Relaxed surfaces of CaSrEr6Ir14Si14 (P4mm)

Miller indices refer to the conventional cell with roughly a = 4.1 Å, c = 37.4 Å. A slab's termination, or an adsorbate's site, needn't be the most stable one. Unless it was free, the lattice is the bulk crystal's, which may come from another functional.

A (001) slab (1 Ca, 6 Er, 14 Ir, 14 Si and 1 Sr atoms), relaxed in r2SCAN with the first 26 atoms held:
36
Lattice="4.0559 0 0 0 4.0559 0 0 0 49.904" pbc="T T F"
Er 0 0 12.802
Si 2.028 2.028 13.976
Ir 2.028 0 15.248
Ir 0 2.028 15.248
Si 0 0 16.516
Er 2.028 2.028 17.702
Si 0 0 18.905
Ir 2.028 0 20.17
Ir 0 2.028 20.17
Si 2.028 2.028 21.438
Er 0 0 22.63
Si 2.028 2.028 23.827
Ir 2.028 0 25.095
Ir 0 2.028 25.095
Si 0 0 26.362
Er 2.028 2.028 27.559
Si 0 0 28.752
Ir 2.028 0 30.019
Ir 0 2.028 30.019
Si 2.028 2.028 31.284
Er 0 0 32.487
Si 2.028 2.028 33.673
Ir 2.028 0 34.94
Ir 0 2.028 34.94
Si 0 0 36.211
Er 2.028 2.028 37.394
Sr 2.028 2.028 7.706
Si 0 0 9.045
Ir 2.028 0 10.35
Ir 0 2.028 10.35
Si 2.028 2.028 11.578
Si 0 0 38.608
Ir 2.028 0 39.845
Ir 0 2.028 39.845
Si 2.028 2.028 41.178
Ca 0 0 42.208

A (101) slab (3 Ca, 18 Er, 42 Ir, 42 Si and 3 Sr atoms), relaxed in r2SCAN with the first 46 atoms held:
108
Lattice="4.0559 0 0 0 37.563 0 0 0 28.9495" pbc="T T F"
Ir 0 4.238 11.98
Si 2.028 5.495 12.117
Er 0 24.465 12.137
Si 2.028 7.87 12.375
Ir 2.028 26.896 12.401
Ir 0 9.13 12.512
Si 0 28.157 12.538
Er 2.028 11.569 12.777
Si 0 30.532 12.796
Ir 2.028 31.79 12.933
Ir 0 14.004 13.041
Si 2.028 15.332 13.185
Er 0 34.236 13.198
Ir 2.028 36.686 13.465
Si 0 0.383 13.601
Sr 2.028 19.174 13.602
Si 0 2.758 13.859
Ir 0 21.809 13.889
Ir 2.028 4.019 13.996
Si 2.028 23.028 14.021
Er 0 6.472 14.263
Si 2.028 25.413 14.28
Ir 0 26.677 14.417
Ir 2.028 8.911 14.528
Si 0 10.174 14.665
Er 2.028 29.117 14.682
Si 0 12.556 14.924
Ir 0 31.571 14.949
Ir 2.028 13.785 15.057
Si 2.028 32.831 15.086
Ca 0 16.132 15.312
Si 2.028 35.207 15.344
Ir 0 36.467 15.481
Er 2.028 1.354 15.747
Si 0 20.297 15.764
Ir 2.028 21.59 15.905
Ir 0 3.8 16.012
Si 2.028 5.057 16.149
Er 0 24.027 16.169
Si 2.028 7.432 16.407
Ir 2.028 26.458 16.434
Ir 0 8.692 16.544
Si 0 27.719 16.57
Er 2.028 11.131 16.809
Si 0 30.094 16.828
Ir 2.028 31.352 16.965
Si 0 22.306 7.225
Ir 2.028 23.108 7.857
Er 0 25.275 7.87
Si 0 28.552 8.215
Ir 2.028 27.48 8.474
Si 0 31.256 8.513
Ir 2.028 32.264 8.998
Sr 2.028 20.156 9.063
Er 0 34.547 9.218
Si 0 0.73 9.378
Ir 2.028 37.152 9.529
Si 0 3.344 9.64
Ir 0 22.478 9.823
Ir 2.028 4.419 10.046
Si 2.028 23.615 10.081
Er 0 6.902 10.324
Si 2.028 25.964 10.258
Si 0 10.477 10.422
Ir 0 27.165 10.395
Er 2.028 29.628 10.5
Ir 2.028 9.348 10.584
Si 0 13.009 10.716
Ca 0 16.1 10.767
Ir 0 32.028 10.944
Ir 2.028 14.036 11.146
Si 2.028 33.266 11.094
Si 2.028 35.66 11.316
Ir 0 36.898 11.463
Er 2.028 1.823 11.553
Si 0 20.82 11.626
Ir 2.028 22.049 11.847
Ir 0 13.55 17.096
Si 2.028 14.804 17.319
Er 0 33.764 17.392
Ir 2.028 36.255 17.483
Si 0 37.492 17.63
Ir 0 21.552 17.812
Si 0 2.324 17.85
Ir 2.028 3.561 18.001
Sr 2.028 19.254 18.196
Si 2.028 22.582 18.223
Er 0 5.963 18.443
Ir 0 26.238 18.36
Ir 2.028 8.423 18.55
Si 2.028 25.104 18.514
Er 2.028 28.699 18.619
Si 0 9.626 18.686
Si 0 11.974 18.863
Ir 0 31.17 18.899
Ir 2.028 13.13 19.112
Si 2.028 32.243 19.307
Ir 0 35.999 19.416
Si 2.028 34.858 19.566
Er 2.028 1.049 19.73
Ca 0 15.223 19.761
Ir 0 3.325 19.947
Si 2.028 4.329 20.435
Ir 0 8.11 20.471
Si 2.028 7.039 20.731
Er 2.028 10.31 21.063
Ir 0 12.514 21.081
Si 2.028 13.273 21.721

A (113) slab (4 Ca, 24 Er, 56 Ir, 56 Si and 4 Sr atoms), relaxed in r2SCAN with the first 59 atoms held:
144
Lattice="5.7359 0 0 2.8679 38.3217 0 0 0 27.6401" pbc="T T F"
Ir 4.302 20.411 11.617
Ir 7.17 20.411 11.617
Si 5.736 26.741 11.604
Ca 2.868 14.74 11.781
Er 2.868 27.897 11.87
Si 2.868 3.454 12.124
Si 5.736 29.069 12.14
Ir 4.302 35.423 12.132
Ir 7.17 35.423 12.132
Er 5.736 4.627 12.395
Sr 5.736 17.506 12.419
Ir 1.434 12.117 12.649
Ir 4.302 12.117 12.649
Si 2.868 5.783 12.661
Si 2.868 18.822 12.722
Ir 4.302 25.183 12.716
Ir 7.17 25.183 12.716
Si 2.868 31.537 12.709
Er 5.736 32.699 12.976
Ir 1.434 1.9 13.238
Ir 4.302 1.9 13.238
Si 5.736 8.255 13.231
Si 2.868 33.866 13.245
Si 5.736 21.285 13.289
Er 2.868 9.408 13.496
Er 2.868 22.478 13.564
Si 5.736 10.59 13.769
Si 5.736 23.622 13.828
Ir 4.302 29.98 13.821
Ir 7.17 29.98 13.821
Si 5.736 36.336 13.814
Er 2.868 37.502 14.083
Ir 1.434 6.695 14.343
Ir 4.302 6.695 14.343
Si 2.868 13.097 14.346
Si 2.868 0.343 14.351
Ir 4.302 19.767 14.411
Ir 7.17 19.767 14.411
Si 2.868 26.097 14.398
Ca 5.736 14.096 14.576
Er 5.736 27.253 14.665
Si 5.736 2.81 14.919
Si 2.868 28.425 14.935
Ir 4.302 34.779 14.927
Ir 7.17 34.779 14.927
Er 2.868 3.983 15.189
Sr 2.868 16.863 15.214
Ir 1.434 11.473 15.444
Ir 4.302 11.473 15.444
Si 5.736 5.139 15.456
Si 5.736 18.178 15.517
Ir 4.302 24.539 15.511
Ir 7.17 24.539 15.511
Si 5.736 30.893 15.503
Er 2.868 32.055 15.771
Ir 1.434 1.256 16.033
Ir 4.302 1.256 16.033
Si 2.868 7.611 16.025
Si 5.736 33.222 16.04
Si 5.736 22.637 7.704
Er 2.868 23.702 8.141
Si 5.736 24.889 8.235
Si 2.868 14.322 8.702
Ca 5.736 15.22 8.701
Ir 4.324 21.224 8.86
Ir 7.148 21.224 8.86
Si 2.868 27.442 8.945
Si 5.736 4.086 9.345
Sr 2.868 18.369 9.312
Er 5.735 28.517 9.278
Si 2.868 29.643 9.45
Ir 4.309 36.039 9.441
Ir 7.162 36.04 9.441
Er 2.868 5.199 9.787
Si 5.735 6.361 9.926
Ir 1.427 12.943 9.916
Ir 4.309 12.943 9.916
Si 5.736 19.56 9.857
Ir 4.311 25.835 9.872
Ir 7.161 25.835 9.872
Si 5.736 32.219 9.948
Er 2.867 33.543 10.186
Si 5.736 34.504 10.415
Ir 1.427 2.667 10.491
Ir 4.309 2.666 10.491
Si 2.868 8.963 10.524
Si 2.868 21.923 10.526
Er 5.736 23.12 10.747
Er 5.735 10.175 10.771
Si 2.868 11.337 10.884
Si 2.868 24.298 11.041
Ir 4.31 30.666 10.991
Ir 7.161 30.666 10.991
Si 2.868 36.999 10.974
Er 5.736 38.183 11.094
Si 5.736 1.046 11.481
Ir 1.435 7.375 11.491
Ir 4.3 7.375 11.492
Si 5.736 13.789 11.58
Si 2.868 20.589 16.141
Er 5.736 8.755 16.348
Si 2.868 9.934 16.542
Er 5.737 21.875 16.592
Ir 4.306 29.317 16.561
Ir 7.166 29.316 16.561
Si 2.868 35.639 16.614
Si 2.869 22.964 16.666
Er 5.736 36.882 16.872
Ir 1.436 6.039 17.094
Ir 4.299 6.038 17.094
Si 2.868 38.035 17.121
Ir 4.331 19.056 17.162
Ir 7.141 19.055 17.162
Si 5.736 25.453 17.222
Si 5.736 12.245 17.256
Ca 2.868 13.236 17.542
Er 2.868 26.564 17.658
Si 2.868 2.104 17.788
Si 5.736 27.773 17.756
Ir 4.309 34.104 17.778
Ir 7.163 34.104 17.778
Er 5.736 3.285 18.16
Ir 1.427 10.592 18.225
Ir 4.308 10.592 18.225
Ir 4.298 23.936 18.206
Ir 7.174 23.936 18.206
Si 2.867 4.462 18.258
Si 2.868 30.257 18.286
Sr 5.736 16.479 18.43
Si 2.868 17.778 18.411
Er 5.736 31.216 18.551
Ir 1.441 0.477 18.777
Ir 4.295 0.478 18.777
Si 2.868 32.537 18.78
Si 5.736 6.903 18.851
Er 2.868 7.901 19.089
Ir 4.291 28.733 19.274
Ir 7.181 28.733 19.274
Si 5.736 35.121 19.344
Si 5.735 9.215 19.419
Er 2.868 36.284 19.488
Ir 1.439 5.389 19.815
Ir 4.296 5.39 19.815
Si 5.736 37.389 19.935

A (100) slab (3 Ca, 18 Er, 42 Ir, 42 Si and 3 Sr atoms), relaxed in r2SCAN with the first 36 atoms held:
108
Lattice="4.0559 0 0 0 37.3434 0 0 0 25.5397" pbc="T T F"
Ir 0 -0.001 11.756
Er 2.028 2.463 11.756
Ir 0 4.923 11.756
Si 2.028 6.188 11.756
Si 2.028 8.577 11.756
Ir 0 9.844 11.756
Er 2.028 12.298 11.756
Ir 0 14.747 11.756
Si 2.028 16.083 11.756
Sr 2.028 19.947 11.756
Ir 0 22.598 11.756
Si 2.028 23.824 11.756
Si 2.028 26.223 11.756
Ir 0 27.495 11.756
Er 2.028 29.949 11.756
Ir 0 32.418 11.756
Si 2.028 33.685 11.756
Si 2.028 36.075 11.756
Ir 2.028 -0.001 13.784
Si 0 1.266 13.784
Si 0 3.656 13.784
Ir 2.028 4.923 13.784
Er 0 7.391 13.784
Ir 2.028 9.844 13.784
Si 0 11.115 13.784
Si 0 13.511 13.784
Ir 2.028 14.747 13.784
Ca 0 17.108 13.784
Si 0 21.297 13.784
Ir 2.028 22.598 13.784
Er 0 25.049 13.784
Ir 2.028 27.495 13.784
Si 0 28.763 13.784
Si 0 31.152 13.784
Ir 2.028 32.418 13.784
Er 0 34.877 13.784
Sr 2.028 20.766 7.12
Si 2.028 15.147 7.191
Si 2.028 5.97 7.441
Si 2.028 8.685 7.449
Si 2.028 23.961 7.449
Si 2.028 26.555 7.426
Er 2.028 12.096 7.536
Si 2.028 33.585 7.517
Si 2.028 36.203 7.52
Ir 0 14.269 7.7
Er 2.028 2.567 7.778
Ir 0 4.903 7.794
Ir 0 9.745 7.794
Ir 0 22.913 7.769
Ir 0 27.599 7.799
Er 2.028 29.892 7.77
Ir 0 32.473 7.794
Ir 0 37.317 7.795
Ca 0 16.814 9.314
Er 0 7.357 9.562
Si 0 21.445 9.646
Er 0 25.177 9.598
Er 0 34.885 9.571
Ir 2.028 0.015 9.747
Si 0 1.259 9.736
Ir 2.028 9.816 9.738
Si 0 11.039 9.74
Ir 2.028 14.608 9.74
Ir 2.028 22.711 9.697
Si 0 31.182 9.731
Ir 2.028 32.423 9.746
Si 0 3.664 9.761
Ir 2.028 4.91 9.752
Si 0 13.413 9.817
Ir 2.028 27.554 9.765
Si 0 28.796 9.78
Si 2.028 23.922 15.721
Ir 0 4.917 15.794
Si 2.028 6.158 15.811
Si 2.028 8.543 15.758
Ir 0 9.784 15.775
Ir 0 14.639 15.834
Ir 0 22.74 15.812
Si 2.028 26.299 15.801
Ir 0 27.522 15.802
Ir 0 32.431 15.788
Si 2.028 33.677 15.78
Si 2.028 36.082 15.802
Ir 0 37.325 15.792
Er 2.028 12.162 15.934
Si 2.028 15.923 15.9
Er 2.028 2.454 15.968
Er 2.028 29.985 15.976
Sr 2.028 20.258 16.265
Ir 2.028 0.021 17.744
Ir 2.028 4.864 17.746
Ir 2.028 9.74 17.74
Ir 2.028 27.598 17.744
Ir 2.028 32.436 17.746
Er 0 7.455 17.77
Ir 2.028 14.422 17.754
Ir 2.028 23.076 17.842
Er 0 34.788 17.756
Si 0 1.136 18.02
Si 0 3.752 18.021
Er 0 25.223 17.997
Si 0 10.778 18.118
Si 0 13.369 18.087
Si 0 28.663 18.082
Si 0 31.363 18.091
Si 0 22.175 18.342
Ca 0 16.364 18.352

A (101) slab (3 Ca, 18 Er, 42 Ir, 42 Si and 3 Sr atoms), relaxed in r2SCAN with the first 39 atoms held:
108
Lattice="4.0559 0 0 0 37.563 0 0 0 27.2304" pbc="T T F"
Ir 0 36.905 11.466
Er 2.028 1.791 11.732
Si 0 20.735 11.75
Ir 2.028 22.028 11.89
Ir 0 4.238 11.998
Si 2.028 5.495 12.134
Er 0 24.465 12.155
Si 2.028 7.87 12.392
Ir 2.028 26.896 12.419
Ir 0 9.13 12.529
Si 0 28.157 12.556
Er 2.028 11.569 12.794
Si 0 30.532 12.814
Ir 2.028 31.79 12.95
Ir 0 14.004 13.059
Si 2.028 15.332 13.203
Er 0 34.236 13.216
Ir 2.028 36.686 13.482
Si 0 0.383 13.619
Sr 2.028 19.174 13.62
Si 0 2.758 13.877
Ir 0 21.809 13.906
Ir 2.028 4.019 14.014
Si 2.028 23.028 14.039
Er 0 6.472 14.28
Si 2.028 25.413 14.298
Ir 0 26.677 14.435
Ir 2.028 8.911 14.545
Si 0 10.174 14.682
Er 2.028 29.117 14.7
Si 0 12.556 14.941
Ir 0 31.571 14.967
Ir 2.028 13.785 15.075
Si 2.028 32.831 15.103
Ca 0 16.132 15.33
Si 2.028 35.207 15.361
Ir 0 36.467 15.498
Er 2.028 1.354 15.764
Si 0 20.297 15.782
Si 0 22.22 7.296
Er 2.028 2.653 7.803
Si 2.028 5.782 7.783
Ir 2.028 23.04 7.906
Er 0 25.19 7.934
Ir 0 4.711 8.088
Si 2.028 8.487 8.106
Si 0 28.535 8.269
Ir 2.028 27.449 8.502
Ir 0 9.491 8.58
Er 2.028 11.837 8.589
Si 2.028 14.935 8.578
Si 0 31.191 8.567
Ir 0 14.002 8.985
Ir 2.028 32.23 9.004
Sr 2.028 20.092 9.139
Si 0 0.709 9.291
Er 0 34.69 9.279
Ir 2.028 37.196 9.517
Si 0 3.17 9.873
Ir 0 22.413 9.885
Ir 2.028 4.427 10.015
Er 0 6.909 10.114
Si 2.028 23.571 10.122
Si 2.028 25.934 10.285
Ir 0 27.141 10.417
Ir 2.028 9.326 10.52
Er 2.028 29.617 10.519
Si 0 10.541 10.662
Ca 0 16.327 10.895
Si 0 12.893 10.983
Ir 2.028 14.08 11.044
Ir 0 32.032 10.957
Si 2.028 33.271 11.083
Si 2.028 35.679 11.329
Ir 2.028 21.606 15.918
Ir 0 3.815 16.003
Si 2.028 5.04 16.156
Er 0 24.077 16.319
Si 2.028 7.413 16.371
Ir 2.028 26.487 16.422
Ir 0 8.64 16.521
Si 0 27.718 16.557
Si 0 30.078 16.804
Er 2.028 10.986 16.939
Ir 2.028 31.3 16.937
Ir 0 13.445 17.103
Si 2.028 14.704 17.303
Er 0 33.704 17.38
Ir 2.028 36.222 17.487
Si 0 37.461 17.73
Ir 0 21.554 17.829
Ir 2.028 3.536 17.929
Si 0 2.4 18.054
Er 0 6.106 18.246
Sr 2.028 19.248 18.204
Si 2.028 22.585 18.245
Ir 0 26.278 18.376
Ir 2.028 8.384 18.472
Si 2.028 25.167 18.566
Er 2.028 28.67 18.656
Ir 0 31.077 18.89
Si 0 9.368 18.968
Ir 2.028 13.026 18.993
Si 0 11.95 19.215
Si 2.028 32.118 19.315
Ir 0 35.729 19.338
Si 2.028 34.643 19.505
Ca 0 14.918 19.781

A (102) slab (3 Ca, 18 Er, 42 Ir, 42 Si and 3 Sr atoms), relaxed in r2SCAN with the first 39 atoms held:
108
Lattice="4.0559 0 0 0 38.2142 0 0 0 27.1452" pbc="T T F"
Er 2.028 28.836 11.518
Er 2.028 10.726 11.735
Si 0 19.951 11.663
Si 0 1.85 11.882
Ir 2.028 21.222 11.94
Ir 0 31.248 12.042
Ir 2.028 3.089 12.151
Ir 0 13.12 12.255
Si 2.028 32.487 12.311
Si 2.028 14.425 12.538
Er 0 23.617 12.46
Er 0 5.501 12.675
Si 2.028 34.822 12.819
Ir 2.028 26.008 12.979
Ir 0 36.06 13.088
Ir 2.028 7.898 13.196
Si 0 27.247 13.248
Sr 2.028 18.201 13.359
Si 0 9.139 13.465
Er 2.028 0.254 13.611
Si 0 29.581 13.755
Ir 0 20.791 13.921
Si 0 11.481 13.974
Ir 2.028 30.818 14.024
Ir 0 2.659 14.133
Ir 2.028 12.689 14.237
Si 2.028 21.99 14.182
Si 2.028 3.895 14.401
Er 0 33.222 14.546
Ca 0 14.996 14.738
Si 2.028 24.334 14.691
Si 2.028 6.229 14.909
Ir 0 25.577 14.961
Ir 2.028 35.63 15.069
Ir 0 7.468 15.178
Si 0 36.869 15.338
Er 2.028 27.976 15.482
Si 0 19.09 15.627
Er 2.028 9.865 15.698
Si 0 21.84 7.38
Si 0 3.546 7.509
Er 2.028 11.785 7.905
Si 2.028 14.782 8.017
Ir 2.028 22.595 8.075
Ir 2.028 4.001 8.268
Ir 0 13.768 8.3
Ir 0 32.392 8.296
Si 2.028 33.486 8.258
Er 0 24.717 8.367
Er 0 6.362 8.744
Si 2.028 35.972 8.701
Sr 2.028 19.547 8.987
Si 0 28.056 9.083
Si 0 9.838 9.211
Ir 2.028 26.947 9.157
Ir 0 36.957 9.217
Ir 2.028 8.781 9.308
Er 2.028 1.207 9.568
Si 0 30.505 9.71
Si 0 12.215 10.049
Ir 0 21.798 9.983
Ir 2.028 31.706 10.09
Ir 0 3.53 10.196
Ir 2.028 13.395 10.293
Si 2.028 22.925 10.331
Si 2.028 4.747 10.468
Ca 0 15.736 10.492
Er 0 34.208 10.46
Si 2.028 25.25 10.759
Si 2.028 7.098 10.955
Ir 0 26.434 11.023
Ir 2.028 36.548 11.145
Ir 0 8.307 11.225
Si 0 37.747 11.389
Si 0 0.97 15.824
Ir 2.028 20.378 15.902
Ir 0 30.393 16.004
Ir 2.028 2.165 16.076
Ir 0 12.224 16.205
Si 2.028 31.596 16.275
Si 2.028 13.46 16.537
Er 0 22.796 16.53
Er 0 4.498 16.749
Si 2.028 33.964 16.754
Ir 2.028 25.213 16.906
Ir 0 35.181 17.02
Ir 2.028 6.968 17.135
Si 0 26.442 17.179
Si 0 8.155 17.507
Er 2.028 37.508 17.674
Ir 0 20.119 17.8
Sr 2.028 17.797 17.924
Ir 2.028 29.88 17.906
Ir 0 1.731 18.002
Ir 2.028 11.623 18.041
Si 0 28.811 18.024
Si 0 10.542 18.117
Si 2.028 21.09 18.328
Er 0 32.352 18.446
Si 2.028 2.696 18.537
Ir 0 24.739 18.798
Ir 0 6.275 18.926
Si 2.028 5.183 18.978
Ca 0 13.441 18.989
Si 2.028 23.638 18.951
Ir 2.028 34.714 18.953
Er 2.028 26.776 19.282
Si 0 35.159 19.716

A (102) slab (3 Ca, 18 Er, 42 Ir, 42 Si and 3 Sr atoms), relaxed in r2SCAN with the first 38 atoms held:
108
Lattice="4.0559 0 0 0 38.2142 0 0 0 27.1469" pbc="T T F"
Si 0 36.869 11.52
Er 2.028 27.976 11.663
Si 0 19.09 11.809
Er 2.028 9.865 11.88
Si 0 0.99 12.027
Ir 2.028 20.361 12.085
Ir 0 30.387 12.187
Ir 2.028 2.228 12.296
Ir 0 12.259 12.4
Si 2.028 31.626 12.456
Er 0 22.756 12.605
Si 2.028 13.564 12.683
Er 0 4.64 12.82
Si 2.028 33.961 12.964
Ir 2.028 25.147 13.124
Ir 0 35.2 13.233
Ir 2.028 7.037 13.341
Si 0 26.386 13.393
Sr 2.028 17.34 13.504
Si 0 8.279 13.611
Er 2.028 37.608 13.756
Si 0 28.72 13.9
Si 0 10.62 14.119
Ir 0 19.931 14.066
Ir 2.028 29.957 14.169
Ir 0 1.798 14.278
Si 2.028 21.129 14.327
Ir 2.028 11.828 14.382
Si 2.028 3.034 14.546
Er 0 32.361 14.691
Si 2.028 23.474 14.836
Ca 0 14.135 14.883
Si 2.028 5.368 15.054
Ir 0 24.716 15.106
Ir 2.028 34.769 15.214
Ir 0 6.607 15.323
Si 0 36.008 15.483
Er 2.028 27.115 15.627
Si 0 20.985 7.522
Si 0 2.675 7.658
Er 2.028 29.288 7.849
Er 2.028 10.909 8.052
Si 2.028 13.904 8.15
Ir 2.028 21.737 8.214
Si 2.028 32.415 8.187
Ir 2.028 3.121 8.415
Ir 0 12.895 8.439
Ir 0 31.315 8.357
Er 0 23.865 8.513
Si 2.028 35.081 8.803
Er 0 5.491 8.894
Sr 2.028 18.693 9.136
Si 0 27.211 9.091
Ir 2.028 26.146 9.252
Ir 0 36.049 9.345
Si 0 8.971 9.357
Ir 2.028 7.916 9.453
Er 2.028 0.288 9.693
Si 0 29.579 9.955
Ir 0 20.944 10.129
Si 0 11.352 10.194
Ir 2.028 30.806 10.236
Ir 0 2.666 10.339
Ir 2.028 12.532 10.437
Si 2.028 22.079 10.472
Si 2.028 3.88 10.612
Ca 0 14.877 10.622
Er 0 33.295 10.586
Si 2.028 24.42 10.886
Si 2.028 6.233 11.1
Ir 0 25.605 11.139
Ir 2.028 35.652 11.27
Ir 0 7.441 11.37
Si 0 18.219 15.781
Er 2.028 8.919 15.917
Si 0 0.108 15.955
Ir 2.028 19.481 16.028
Ir 0 29.565 16.126
Ir 2.028 1.298 16.221
Ir 0 11.342 16.353
Si 2.028 30.767 16.407
Si 2.028 12.578 16.686
Er 0 21.885 16.676
Er 0 3.611 16.891
Si 2.028 33.119 16.882
Ir 2.028 24.301 17.052
Ir 0 34.331 17.165
Ir 2.028 6.079 17.288
Si 0 25.515 17.414
Si 0 7.254 17.675
Ir 0 19.186 17.936
Er 2.028 36.708 17.902
Sr 2.028 16.856 18.024
Si 0 27.939 18
Ir 2.028 29.077 18.007
Ir 0 0.812 18.145
Ir 2.028 10.741 18.188
Si 0 9.66 18.273
Si 2.028 20.153 18.443
Si 2.028 1.752 18.709
Er 0 31.607 18.651
Si 2.028 22.582 18.923
Ir 0 23.672 18.872
Ir 0 5.349 19.065
Ca 0 12.551 19.148
Ir 2.028 33.811 19.086
Si 2.028 4.253 19.154
Si 0 34.502 19.76

A (103) slab (3 Ca, 18 Er, 42 Ir, 42 Si and 3 Sr atoms), relaxed in r2SCAN with the first 47 atoms held:
108
Lattice="4.0559 0 0 0 39.2757 0 0 0 28.8781" pbc="T T F"
Si 0 17.736 11.958
Ir 0 24.258 11.95
Ir 2.028 5.59 12.267
Si 2.028 12.15 12.271
Er 0 31.905 12.309
Ir 2.028 18.973 12.361
Ir 0 0.283 12.67
Si 0 6.798 12.66
Er 2.028 26.591 12.711
Si 2.028 1.486 13.062
Er 0 21.304 13.121
Ir 2.028 34.248 13.073
Si 0 9.077 13.402
Sr 2.028 15.825 13.468
Ir 0 28.938 13.475
Si 0 35.454 13.465
Si 2.028 3.757 13.802
Ir 2.028 10.252 13.786
Ir 2.028 23.629 13.878
Si 2.028 30.143 13.868
Ir 0 4.962 14.195
Si 0 37.725 14.206
Ir 0 18.345 14.289
Si 0 24.835 14.271
Ca 0 12.497 14.517
Si 2.028 32.415 14.608
Ir 2.028 38.931 14.598
Si 2.028 19.511 14.669
Er 2.028 7.295 14.955
Si 0 27.106 15.011
Ir 0 33.62 15.001
Er 0 2.001 15.363
Si 2.028 21.792 15.413
Ir 2.028 28.31 15.403
Ir 0 9.624 15.714
Si 0 16.48 15.815
Ir 0 23.001 15.807
Er 2.028 35.963 15.764
Ir 2.028 4.334 16.123
Si 2.028 10.894 16.127
Ir 2.028 17.717 16.218
Er 0 30.648 16.165
Si 0 5.542 16.516
Ir 0 38.302 16.527
Er 2.028 25.335 16.567
Si 2.028 0.229 16.918
Ir 2.028 32.992 16.929
Si 2.028 25.265 7.406
Si 0 19.989 7.882
Ir 0 25.735 8.196
Ir 2.028 20.668 8.624
Er 2.028 27.934 8.874
Er 0 22.81 8.99
Sr 2.028 17.581 9.301
Si 0 10.403 9.444
Si 2.028 5.535 9.745
Ir 0 30.256 9.759
Si 2.028 31.385 9.811
Ir 2.028 11.272 10.025
Ca 0 13.384 10.042
Si 0 0.398 10.095
Ir 2.028 24.969 10.057
Ir 0 6.25 10.403
Ir 0 19.734 10.464
Si 0 26.121 10.474
Si 2.028 33.845 10.625
Ir 2.028 1.004 10.811
Er 2.028 8.462 10.901
Si 2.028 20.833 10.905
Si 0 28.4 11.176
Ir 0 34.829 11.224
Er 0 3.267 11.284
Si 2.028 23.103 11.555
Ir 2.028 29.573 11.572
Er 2.028 37.277 11.804
Ir 0 10.874 11.902
Si 0 7.787 17.172
Er 0 20.195 17.192
Ir 0 27.685 17.31
Si 0 34.175 17.335
Si 2.028 2.49 17.631
Ir 2.028 8.896 17.622
Ir 2.028 22.462 17.659
Si 2.028 28.862 17.708
Ir 0 3.658 18.027
Si 0 36.46 18.039
Sr 2.028 15.05 18.118
Ir 0 17.359 18.076
Si 0 23.414 18.271
Si 2.028 31.153 18.416
Ir 2.028 37.631 18.424
Ca 0 10.855 18.623
Si 2.028 18.288 18.622
Ir 0 32.314 18.82
Er 2.028 5.777 19.083
Si 0 25.877 19.058
Ir 2.028 27.016 19.133
Er 0 0.592 19.372
Ir 0 7.967 19.452
Er 2.028 34.601 19.744
Ir 2.028 2.904 19.903
Er 0 29.383 19.964
Si 2.028 8.59 20.186
Ir 0 36.964 20.301
Si 0 3.354 20.681
Ir 2.028 31.657 20.686
Si 2.028 37.354 21.09
Si 0 32.03 21.487
